Relaxed structures from a DFT study of In on Al's site at the threading screw (c-type) dislocation in AlN (P63mc)

They can include metastable forms and reference structures, such as a clean host or a free molecule. Learned potentials proposed many of the starting structures, and made any amorphous part.

The defect in the dipole's cell (Al335InN336), relaxed in r2SCAN:
672
Lattice="17.0646 -18.8737 2.4891 20.2065 18.8737 -2.4891 0 0 9.9566" pbc="T T T"
N 26.645 11.694 -1.416
N 17.387 11.654 -1.325
N 15.849 14.298 -1.308
N 20.462 11.692 -1.203
N 23.552 11.704 -1.235
N 18.909 14.402 -1.1
Al 14.232 9.867 -1.014
N 22.005 14.408 -1.05
Al 26.67 9.893 -0.872
Al 15.802 7.208 -0.817
Al 17.357 9.867 -0.76
Al 15.803 12.513 -0.821
N 20.441 17.11 -0.801
Al 25.104 7.215 -0.745
Al 20.453 9.888 -0.65
Al 23.556 9.901 -0.688
Al 25.118 12.587 -0.674
Al 17.347 4.495 -0.551
Al 18.901 7.182 -0.642
Al 22.002 7.197 -0.617
Al 18.9 12.581 -0.622
Al 22.006 12.59 -0.573
Al 20.45 4.494 -0.461
Al 23.555 4.51 -0.517
Al 17.333 15.271 -0.523
Al 20.449 15.28 -0.392
Al 18.902 1.804 -0.226
Al 22.006 1.806 -0.217
N 4.908 4.508 -0.105
Al 23.508 -0.885 0.128
Al 1.788 0.888 0.086
Al 4.889 0.886 0.09
Al 35.933 0.883 0.124
N 31.018 1.787 0.073
N 7.976 4.613 0.101
Al 14.122 -0.924 0.204
Al 26.532 -0.905 0.245
Al 32.725 0.908 0.245
N 9.33 2.073 0.176
N 32.807 4.503 0.202
Al 7.934 0.929 0.253
N 9.596 7.201 0.411
Al 15.772 -3.581 0.5
Al 25.081 -3.591 0.548
Al 29.666 -1.425 0.535
Al 6.447 3.596 0.484
N 11.069 -4.496 0.604
N 11.156 4.495 0.594
N 11.157 9.884 0.558
N 29.77 -4.541 0.69
Al 11.06 1.498 0.677
N 29.682 4.534 0.67
Al 12.67 -3.527 0.829
Al 7.975 6.346 0.815
N 12.708 7.191 0.768
Al 26.604 -6.349 0.918
Al 31.278 3.557 0.891
Al 9.443 3.768 0.887
N 28.181 7.215 0.882
N 14.263 9.876 0.887
Al 28.086 -3.755 0.989
N 31.466 -2.004 1.01
N 12.872 1.953 1.044
N 26.63 9.892 1.028
N 7.979 -4.478 1.058
N 14.281 4.543 1.102
N 26.573 4.56 1.12
N 15.818 7.195 1.083
N 17.366 9.88 1.138
N 15.82 12.564 1.074
Al 11.134 -6.279 1.182
N 9.562 -1.732 1.223
Al 11.115 6.295 1.175
N 25.062 7.222 1.151
N 20.448 9.896 1.25
N 23.534 9.911 1.211
N 25.091 12.605 1.228
Al 9.575 -8.981 1.321
Al 29.74 -6.325 1.285
N 4.901 -4.468 1.347
N 28.071 1.916 1.297
N 17.345 4.464 1.348
Al 29.776 6.309 1.282
N 18.9 7.174 1.257
N 21.984 7.194 1.283
Al 12.673 8.984 1.328
N 18.909 12.601 1.278
N 21.997 12.608 1.327
N 20.437 4.471 1.439
N 23.52 4.501 1.385
N 17.367 15.307 1.374
Al 9.567 -3.613 1.513
N 6.427 -1.769 1.529
Al 28.221 9.002 1.469
Al 14.234 11.661 1.485
N 20.454 15.306 1.506
Al 8.018 -6.292 1.553
Al 31.32 -3.689 1.588
N 34.373 -1.747 1.623
N 15.77 1.741 1.584
N 25.032 1.829 1.57
Al 12.702 3.673 1.564
Al 28.159 3.751 1.611
Al 14.236 6.332 1.582
Al 26.639 6.352 1.646
Al 15.792 8.988 1.628
N 3.344 -1.764 1.667
N 18.88 1.763 1.675
N 21.98 1.773 1.684
Al 25.097 9.009 1.722
Al 26.653 11.664 1.668
Al 15.813 14.336 1.733
Al 17.336 6.286 1.818
Al 18.899 8.977 1.804
Al 21.998 8.996 1.838
Al 17.355 11.665 1.753
Al 23.553 11.695 1.845
Al 6.468 -3.603 1.917
Al 29.539 1.057 1.905
Al 15.772 3.598 1.92
Al 20.444 6.289 1.917
Al 23.543 6.313 1.866
Al 20.45 11.686 1.874
N 17.304 -0.935 1.997
N 20.419 -0.927 1.989
N 23.501 -0.923 2.03
N 1.789 0.928 1.986
N 4.894 0.934 1.996
N 35.939 0.935 2.017
Al 25.084 3.649 1.97
Al 18.896 14.377 1.977
Al 22.003 14.383 2.028
Al 3.355 -3.595 2.075
N 14.098 -0.98 2.124
N 26.43 -0.817 2.06
N 29.679 -0.652 2.124
N 7.94 0.944 2.118
Al 18.883 3.594 2.08
Al 21.99 3.603 2.094
Al 32.704 -0.952 2.204
Al 7.881 -0.883 2.226
Al 10.672 -0.717 2.207
Al 14.138 0.941 2.193
Al 26.534 0.974 2.234
N 32.738 0.987 2.156
N 18.859 -14.375 2.331
N 18.877 -3.614 2.267
N 21.993 -3.613 2.29
Al 4.888 -0.907 2.336
Al 17.318 0.905 2.342
Al 20.448 17.072 2.272
N 15.73 -14.376 2.421
N 20.434 -6.296 2.449
N 15.757 -3.62 2.395
Al 1.79 -0.906 2.372
Al 35.937 -0.907 2.359
Al 20.432 0.907 2.375
Al 23.53 0.921 2.364
N 10.97 1 2.44
N 6.467 3.622 2.39
N 17.309 -11.688 2.515
N 20.423 -11.678 2.489
N 18.873 -8.99 2.525
N 17.321 -6.301 2.498
N 25.116 -3.599 2.456
N 23.521 -11.646 2.613
N 15.765 -9.002 2.635
N 21.983 -8.976 2.563
N 23.553 -6.296 2.553
N 14.192 -11.678 2.691
N 25.103 -8.993 2.75
N 14.211 -6.337 2.695
N 12.642 -3.68 2.734
Al 15.744 -1.771 2.734
Al 18.87 -1.784 2.672
Al 21.97 -1.782 2.692
Al 3.345 1.784 2.673
N 9.547 3.695 2.747
N 8.021 6.325 2.714
N 26.657 -6.315 2.819
Al 25.056 -1.752 2.806
Al 6.428 1.787 2.777
Al 34.388 1.768 2.768
N 31.292 3.718 2.778
Al 17.305 -15.294 2.872
Al 20.413 -15.294 2.856
N 12.643 -8.986 2.888
Al 20.435 -4.479 2.923
N 28.236 -3.715 2.874
Al 14.193 -15.295 3.038
Al 18.871 -12.597 3.034
N 11.074 -11.667 2.995
Al 17.332 -4.481 2.973
Al 23.545 -4.475 3.014
Al 4.902 4.486 2.97
Al 15.767 -12.597 3.134
Al 21.966 -12.586 3.085
Al 17.332 -9.899 3.147
Al 20.427 -9.887 3.114
Al 18.884 -7.185 3.077
Al 21.982 -7.174 3.109
N 11.087 -6.296 3.083
In 28.219 -1.592 3.132
Al 9.487 1.85 3.05
N 11.156 6.271 3.075
Al 23.515 -9.87 3.234
N 9.535 -8.978 3.219
Al 15.792 -7.205 3.198
N 29.797 -6.302 3.188
Al 14.246 -4.537 3.181
Al 7.971 4.521 3.233
N 29.737 6.32 3.183
N 12.71 8.961 3.228
Al 14.228 -9.891 3.326
Al 25.077 -7.194 3.297
Al 26.626 -4.504 3.319
Al 12.73 -1.957 3.32
Al 32.893 4.549 3.252
Al 12.663 -12.585 3.376
N 9.425 -3.719 3.383
Al 31.422 1.986 3.357
N 28.191 9.006 3.369
N 14.28 11.647 3.383
Al 26.633 -9.882 3.487
Al 12.682 -7.197 3.48
N 7.958 -6.321 3.454
N 31.349 -3.548 3.517
N 12.67 3.518 3.462
N 28.066 3.794 3.47
N 14.25 6.263 3.476
N 26.598 6.363 3.544
Al 9.563 7.187 3.481
N 15.816 8.959 3.526
Al 11.124 -9.885 3.624
Al 28.193 -7.194 3.602
N 25.077 9.014 3.621
Al 11.124 9.877 3.637
N 17.389 11.652 3.647
N 26.636 11.682 3.568
N 15.881 14.326 3.616
Al 11.104 -4.507 3.669
N 29.642 1.46 3.703
Al 11.072 4.49 3.692
N 17.353 6.258 3.717
N 18.916 8.962 3.703
N 21.999 8.988 3.739
N 23.549 11.709 3.745
Al 9.569 -7.198 3.839
Al 29.746 -4.52 3.784
N 6.429 -3.57 3.826
N 10.966 -1.372 3.803
N 15.789 3.555 3.811
Al 29.763 4.526 3.758
N 20.449 6.267 3.816
N 23.533 6.288 3.768
N 20.463 11.689 3.775
N 25.075 3.593 3.879
Al 12.662 7.178 3.858
N 18.923 14.391 3.879
N 22.012 14.409 3.929
N 3.34 -3.567 3.975
N 18.891 3.566 3.978
N 21.987 3.571 3.993
Al 28.216 7.218 3.952
Al 14.233 9.859 3.969
N 7.903 -0.865 4.073
N 32.834 -0.849 4.141
N 14.13 0.862 4.107
N 26.587 0.879 4.101
Al 26.661 9.89 4.111
Al 15.815 12.528 4.144
Al 7.968 -4.587 4.174
Al 9.288 -2.05 4.209
N 4.879 -0.873 4.235
N 17.316 0.872 4.234
Al 27.977 2.072 4.205
Al 14.199 4.478 4.157
Al 15.78 7.175 4.161
Al 25.082 7.238 4.239
Al 17.35 9.86 4.216
N 20.467 17.109 4.175
N 1.795 -0.874 4.271
N 35.969 -0.866 4.254
N 20.439 0.877 4.274
N 23.541 0.879 4.267
Al 12.463 1.76 4.265
Al 26.599 4.621 4.251
Al 18.89 7.176 4.334
Al 20.448 9.885 4.328
Al 23.548 9.908 4.292
Al 25.117 12.591 4.305
Al 4.901 -4.495 4.425
Al 17.318 4.484 4.425
Al 21.992 7.197 4.363
Al 18.904 12.573 4.358
Al 22.006 12.592 4.407
Al 31.412 -1.93 4.481
Al 20.437 4.491 4.517
Al 23.538 4.508 4.465
Al 17.359 15.261 4.461
N 15.813 -1.826 4.629
N 18.906 -1.812 4.571
N 22.031 -1.81 4.593
N 3.378 1.812 4.574
Al 15.714 1.796 4.605
Al 20.46 15.279 4.585
Al 6.43 -1.804 4.665
N 25.217 -1.799 4.727
Al 34.402 -1.801 4.654
N 6.514 1.809 4.678
Al 18.872 1.801 4.745
Al 25.101 1.809 4.697
N 34.468 1.833 4.663
N 17.305 -15.258 4.771
N 20.42 -15.26 4.756
N 20.456 -4.497 4.824
Al 3.345 -1.803 4.752
Al 21.992 1.805 4.766
N 14.187 -15.249 4.932
N 18.874 -12.576 4.934
N 17.341 -4.507 4.872
N 23.59 -4.494 4.918
N 9.696 1.853 4.907
N 4.935 4.498 4.873
N 15.758 -12.571 5.033
N 21.984 -12.569 4.986
N 17.331 -9.895 5.047
N 20.438 -9.881 5.015
N 18.891 -7.193 4.978
N 22.005 -7.183 5.011
N 23.546 -9.873 5.133
N 15.793 -7.225 5.096
N 14.273 -4.612 5.076
Al 17.358 -0.886 5.069
Al 20.46 -0.886 5.066
Al 23.589 -0.879 5.105
Al 1.819 0.888 5.065
Al 4.931 0.883 5.08
Al 36.004 0.889 5.099
N 8.054 4.511 5.123
Al 17.302 -17.09 5.172
N 14.212 -9.872 5.225
N 25.121 -7.196 5.194
N 26.726 -4.494 5.212
N 12.917 -2.073 5.153
Al 14.313 -0.929 5.23
Al 8.124 0.922 5.182
N 31.607 2.105 5.159
N 32.906 4.624 5.153
N 12.652 -12.526 5.267
Al 18.9 -3.58 5.346
Al 26.788 -0.918 5.345
Al 32.977 0.95 5.292
Al 18.868 -14.394 5.409
N 26.668 -9.893 5.385
N 12.652 -7.198 5.382
Al 22.009 -3.579 5.367
N 28.577 -1.725 5.365
N 9.608 7.185 5.379
Al 15.766 -14.393 5.499
N 11.092 -9.875 5.524
N 28.241 -7.212 5.5
Al 20.442 -6.276 5.527
Al 15.8 -3.596 5.461
Al 25.127 -3.58 5.543
Al 6.473 3.579 5.479
N 11.156 9.864 5.535
Al 17.33 -11.696 5.593
Al 20.424 -11.687 5.566
Al 18.885 -8.985 5.602
Al 21.979 -8.974 5.643
Al 17.346 -6.286 5.572
Al 23.547 -6.276 5.633
N 11.091 -4.495 5.569
Al 29.89 1.46 5.572
N 11.178 4.492 5.585
Al 23.512 -11.67 5.699
Al 15.798 -9 5.715
N 9.54 -7.189 5.74
N 29.853 -4.544 5.677
Al 11.187 -1.499 5.654
N 29.753 4.523 5.658
Al 14.236 -11.669 5.766
Al 25.084 -8.987 5.826
Al 14.273 -6.345 5.788
Al 9.576 3.523 5.809
Al 8.015 6.288 5.785
N 12.705 7.176 5.754
Al 26.653 -6.293 5.886
Al 12.805 -3.768 5.862
Al 28.27 -3.583 5.945
Al 31.448 3.753 5.949
N 28.189 7.22 5.853
N 14.265 9.857 5.866
Al 12.682 -8.988 5.966
N 9.375 -1.954 6.021
N 28.07 1.96 6.038
N 14.269 4.474 6.039
N 26.644 9.911 6.01
N 15.857 12.509 6.041
Al 11.127 -11.667 6.081
Al 11.133 -6.294 6.147
N 7.967 -4.542 6.078
N 26.61 4.568 6.149
N 15.813 7.171 6.056
N 25.074 7.224 6.138
N 17.375 9.855 6.113
N 12.686 1.73 6.204
Al 11.112 6.274 6.165
Al 29.782 6.315 6.247
N 18.906 7.166 6.235
N 20.455 9.89 6.229
N 23.541 9.914 6.191
N 25.103 12.615 6.204
Al 9.576 -8.981 6.297
Al 29.753 -6.324 6.279
N 4.901 -4.462 6.325
N 31.465 -1.879 6.316
N 17.348 4.466 6.327
N 21.994 7.188 6.263
Al 12.675 8.97 6.307
N 18.919 12.591 6.26
N 22.005 12.609 6.306
N 20.449 4.467 6.418
N 23.542 4.48 6.364
Al 28.229 9.008 6.446
N 17.375 15.289 6.369
Al 9.545 -3.673 6.54
N 15.821 1.768 6.508
Al 12.681 3.61 6.494
Al 14.231 6.287 6.536
Al 14.244 11.645 6.452
N 20.466 15.306 6.484
Al 8.012 -6.331 6.556
Al 31.365 -3.731 6.607
N 34.461 -1.776 6.556
N 6.476 -1.74 6.561
N 18.903 1.765 6.646
N 25.134 1.754 6.598
Al 28.198 3.677 6.569
Al 26.657 6.358 6.638
Al 15.793 8.97 6.601
Al 26.677 11.696 6.645
N 3.365 -1.76 6.653
N 22.012 1.766 6.667
Al 25.108 9.017 6.702
Al 17.373 11.633 6.732
Al 15.857 14.252 6.75
Al 17.34 6.283 6.796
Al 23.556 6.302 6.842
Al 18.907 8.967 6.783
Al 22.007 8.993 6.816
Al 23.565 11.7 6.822
Al 6.475 -3.598 6.897
Al 29.96 -0.975 6.866
Al 15.78 3.602 6.897
Al 25.116 3.614 6.939
Al 20.451 6.285 6.895
Al 20.461 11.682 6.853
N 17.352 -0.934 6.974
N 20.455 -0.927 6.965
N 23.57 -0.936 6.995
N 1.819 0.93 6.966
N 4.94 0.935 6.975
N 35.991 0.935 7.004
Al 18.912 14.372 6.956
Al 22.016 14.385 7.006
N 17.334 -17.056 7.071
Al 3.362 -3.592 7.058
N 14.307 -0.944 7.095
N 32.959 0.94 7.141
N 8.148 0.979 7.103
Al 18.893 3.595 7.054
Al 22.004 3.597 7.075
N 18.893 -3.614 7.246
N 26.733 -0.974 7.221
Al 8.108 -0.942 7.171
Al 32.963 -0.891 7.24
Al 11.574 0.715 7.185
N 30.051 0.76 7.204
Al 14.366 0.882 7.205
Al 26.773 0.971 7.221
N 18.879 -14.373 7.309
N 22.007 -3.617 7.266
Al 4.928 -0.904 7.319
Al 35.984 -0.907 7.346
Al 17.358 0.907 7.315
Al 23.574 0.907 7.341
Al 20.461 17.072 7.255
N 15.767 -14.36 7.398
N 20.441 -6.299 7.427
N 15.781 -3.622 7.367
N 25.122 -3.634 7.434
N 11.276 -1.002 7.417
Al 1.812 -0.904 7.353
Al 20.455 0.907 7.351
N 6.488 3.618 7.374
N 17.323 -11.682 7.494
N 20.435 -11.683 7.468
N 18.881 -8.991 7.503
N 21.991 -8.989 7.542
N 17.332 -6.302 7.473
N 23.554 -6.306 7.533
N 23.544 -11.681 7.595
N 15.776 -8.989 7.615
Al 3.372 1.785 7.649
N 14.222 -11.639 7.667
N 25.103 -9.012 7.723
N 14.228 -6.323 7.688
N 12.7 -3.695 7.722
Al 18.9 -1.784 7.653
Al 22.002 -1.785 7.665
Al 6.5 1.769 7.713
N 9.605 3.677 7.714
N 8.033 6.332 7.677
Al 20.432 -15.295 7.833
N 26.657 -6.36 7.775
N 28.22 -3.757 7.813
Al 15.818 -1.787 7.755
Al 25.098 -1.783 7.769
Al 34.447 1.785 7.793
N 31.309 3.609 7.821
Al 17.329 -15.291 7.851
N 12.649 -8.974 7.866
Al 17.346 -4.485 7.948
Al 20.444 -4.481 7.901
Al 14.232 -15.274 7.998
Al 18.881 -12.596 8.013
N 11.092 -11.649 7.983
N 11.092 -6.27 8.049
Al 23.543 -4.486 8.001
Al 12.76 -1.851 8.027
Al 4.913 4.478 7.952
Al 15.781 -12.585 8.109
Al 21.978 -12.597 8.066
Al 17.338 -9.895 8.127
Al 20.432 -9.891 8.093
Al 18.89 -7.187 8.056
Al 21.984 -7.185 8.089
Al 31.291 1.72 8.055
N 11.159 6.291 8.067
N 29.735 6.283 8.147
Al 23.523 -9.894 8.209
N 9.54 -8.959 8.198
Al 15.804 -7.198 8.185
N 29.785 -6.341 8.175
Al 14.276 -4.521 8.208
Al 8 4.533 8.162
N 12.711 8.971 8.206
Al 14.24 -9.868 8.308
Al 25.074 -7.217 8.268
Al 26.614 -4.568 8.263
Al 9.516 1.954 8.3
Al 32.891 4.486 8.27
N 28.196 8.993 8.346
Al 12.706 -12.525 8.366
N 9.578 -3.518 8.438
Al 28.113 -2.016 8.354
N 12.822 3.716 8.364
N 14.29 6.318 8.437
N 14.271 11.651 8.352
Al 26.632 -9.902 8.463
Al 12.685 -7.184 8.454
N 7.998 -6.263 8.451
N 31.448 -3.812 8.452
N 28.174 3.56 8.481
N 26.637 6.311 8.531
Al 9.563 7.188 8.465
N 15.825 8.98 8.502
Al 11.127 -9.869 8.606
Al 28.185 -7.219 8.586
N 29.866 -1.466 8.641
N 25.092 9.001 8.599
Al 11.12 9.869 8.615
Al 11.176 -4.49 8.667
Al 11.143 4.503 8.651
Al 29.795 4.494 8.733
N 17.365 6.269 8.698
N 23.545 6.284 8.741
N 18.92 8.965 8.683
N 22.004 8.987 8.716
Al 9.586 -7.178 8.83
Al 29.761 -4.552 8.755
N 6.459 -3.555 8.787
N 11.28 1.37 8.783
N 15.819 3.569 8.807
N 25.086 3.583 8.832
N 20.458 6.269 8.795
Al 12.678 7.193 8.824
Al 28.23 7.204 8.94
N 3.357 -3.565 8.956
N 18.908 3.568 8.954
N 22 3.572 8.973
Al 8.048 -4.479 9.132
Al 31.547 -2.08 9.14
N 8.118 -0.862 9.085
N 32.94 -0.87 9.089
N 14.344 0.863 9.052
N 26.698 0.891 9.134
Al 9.784 -1.761 9.241
N 4.932 -0.872 9.212
N 35.979 -0.876 9.247
N 17.368 0.873 9.214
N 20.454 0.876 9.25
N 23.556 0.873 9.235
Al 12.959 2.047 9.188
Al 26.65 4.539 9.193
Al 14.28 4.584 9.155
N 1.81 -0.875 9.252
Al 4.93 -4.484 9.401
Al 28.193 1.922 9.409
N 3.342 1.813 9.548
Al 6.534 -1.796 9.582
N 18.867 -1.812 9.553
N 21.973 -1.815 9.563
N 25.036 -1.838 9.644
N 6.434 1.826 9.608
Al 15.817 1.803 9.645
Al 25.118 1.83 9.633
N 20.433 -15.259 9.733
Al 3.376 -1.8 9.723
N 15.732 -1.811 9.656
Al 34.417 -1.805 9.681
N 34.33 1.811 9.696
N 17.318 -15.257 9.752
N 20.433 -4.5 9.802
N 14.205 -15.252 9.903
N 18.875 -12.574 9.914
N 17.311 -4.501 9.851
N 23.547 -4.511 9.901
N 12.552 -1.857 9.884
N 15.759 -12.569 10.01
N 21.986 -12.576 9.966
N 17.321 -9.887 10.027
N 20.432 -9.884 9.994
N 18.876 -7.191 9.958
N 21.989 -7.191 9.988
Al 20.423 -0.886 10.045
N 23.536 -9.885 10.107
N 15.765 -7.199 10.083
N 14.192 -4.515 10.099
Al 17.314 -0.884 10.059
Al 17.329 -17.088 10.156
N 14.203 -9.879 10.208
N 25.088 -7.235 10.168
N 26.611 -4.62 10.161
N 27.925 -2.079 10.181
N 12.649 -12.569 10.266
Al 18.878 -3.58 10.324
Al 21.982 -3.581 10.345
Al 18.876 -14.393 10.387
N 26.662 -9.898 10.365
N 12.637 -7.193 10.352
Al 15.771 -14.389 10.474
Al 20.425 -11.689 10.545
N 11.09 -9.884 10.504
N 28.217 -7.225 10.489
Al 20.43 -6.278 10.505
Al 17.327 -11.692 10.571
Al 18.879 -8.984 10.581
Al 21.974 -8.979 10.619
Al 17.331 -6.28 10.555
Al 23.53 -6.288 10.608
Al 23.515 -11.677 10.669
Al 15.784 -8.989 10.695
N 9.543 -7.185 10.727
Al 14.229 -11.682 10.751
Al 25.07 -9.006 10.805
Al 14.23 -6.294 10.761
Al 12.676 -8.983 10.944
Al 11.121 -11.682 11.054
N 17.285 -17.062 12.057
